Relaxed surfaces of Na2PtO6H6 (P-3)

Miller indices refer to the conventional cell with roughly a = 5.8 Å, c = 4.8 Å. A slab's termination, or an adsorbate's site, needn't be the most stable one. Unless it was free, the lattice is the bulk crystal's, which may come from another functional.

A (0001) slab (18 H, 6 Na, 18 O and 3 Pt atoms), relaxed in r2SCAN+rVV10:
45
Lattice="5.7581 0 0 -2.8791 4.9867 0 0 0 27.5967" pbc="T T F"
H 4.388 0.742 7.413
H 1.327 0.815 7.413
H 2.921 3.429 7.413
O 4.121 0.129 8.109
O 0.93 1.353 8.109
O 3.585 3.504 8.109
Na 0 3.324 8.901
Pt 0 0 9.271
Na 2.879 1.662 9.501
O -0.739 1.526 10.375
O 1.927 3.584 10.375
O -1.188 4.864 10.375
H -0.102 1.687 11.097
H 1.47 4.055 11.097
H -1.367 4.232 11.097
H 4.275 0.739 11.954
H 1.382 0.915 11.954
H 2.98 3.333 11.954
O 4.08 0.111 12.675
O 0.935 1.398 12.675
O 3.623 3.478 12.675
Na 0 3.324 13.546
Pt 0 0 13.798
Na 2.879 1.662 14.051
O -0.744 1.509 14.922
O 1.944 3.588 14.922
O -1.2 4.876 14.922
H -0.101 1.654 15.643
H 1.497 4.072 15.643
H -1.396 4.247 15.643
H 4.246 0.755 16.499
H 1.409 0.932 16.499
H 2.981 3.3 16.499
O 4.067 0.123 17.221
O 0.952 1.403 17.221
O 3.618 3.461 17.221
Na 0 3.324 18.096
Pt 0 0 18.325
Na 2.879 1.662 18.696
O -0.706 1.482 19.488
O 1.949 3.634 19.488
O -1.242 4.857 19.488
H -0.042 1.557 20.184
H -1.509 4.245 20.184
H 1.552 4.171 20.184

A (0001) slab (30 H, 10 Na, 30 O and 5 Pt atoms), relaxed in r2SCAN+rVV10 with the first 29 atoms held:
75
Lattice="5.7581 0 0 -2.8791 4.9867 0 0 0 36.686" pbc="T T F"
Na 2.879 1.662 14.053
O -0.747 1.508 14.921
O 1.946 3.586 14.921
O -1.2 4.879 14.921
H -0.106 1.658 15.642
H 1.496 4.066 15.642
H -1.39 4.249 15.642
H 4.269 0.738 16.499
H 1.383 0.92 16.499
H 2.985 3.329 16.499
O 4.079 0.108 17.22
O 0.933 1.401 17.22
O 3.626 3.478 17.22
Na 0 3.324 18.089
Pt 0 0 18.343
Na 2.879 1.662 18.597
O -0.747 1.508 19.466
O 1.946 3.586 19.466
O -1.2 4.879 19.466
H -0.106 1.658 20.187
H 1.496 4.066 20.187
H -1.39 4.249 20.187
H 4.269 0.738 21.044
H 1.383 0.92 21.044
H 2.985 3.329 21.044
O 4.079 0.108 21.765
O 0.933 1.401 21.765
O 3.626 3.478 21.765
Na 0 3.324 22.633
H 4.388 0.742 7.413
H 1.327 0.815 7.413
H 2.921 3.429 7.413
O 4.121 0.129 8.109
O 0.93 1.353 8.109
O 3.585 3.504 8.109
Na 0 3.324 8.901
Pt 0 0 9.271
Na 2.879 1.662 9.501
O -0.739 1.526 10.375
O 1.927 3.584 10.375
O -1.188 4.864 10.375
H -0.102 1.687 11.097
H 1.47 4.055 11.097
H -1.367 4.232 11.097
H 4.275 0.739 11.954
H 1.382 0.915 11.954
H 2.98 3.333 11.954
O 4.08 0.111 12.675
O 0.935 1.398 12.675
O 3.623 3.478 12.675
Na 0 3.324 13.546
Pt 0 0 13.798
Pt 0 0 22.888
Na 2.879 1.662 23.14
O -0.744 1.509 24.011
O 1.944 3.588 24.011
O -1.2 4.876 24.011
H -0.101 1.654 24.732
H 1.497 4.072 24.732
H -1.396 4.247 24.732
H 4.246 0.755 25.589
H 1.409 0.932 25.589
H 2.981 3.3 25.589
O 4.067 0.123 26.311
O 0.952 1.403 26.311
O 3.618 3.461 26.311
Na 0 3.324 27.185
Pt 0 0 27.415
Na 2.879 1.662 27.785
O -0.706 1.482 28.577
O 1.949 3.634 28.577
O -1.242 4.857 28.577
H -0.042 1.557 29.273
H -1.509 4.245 29.273
H 1.552 4.171 29.273
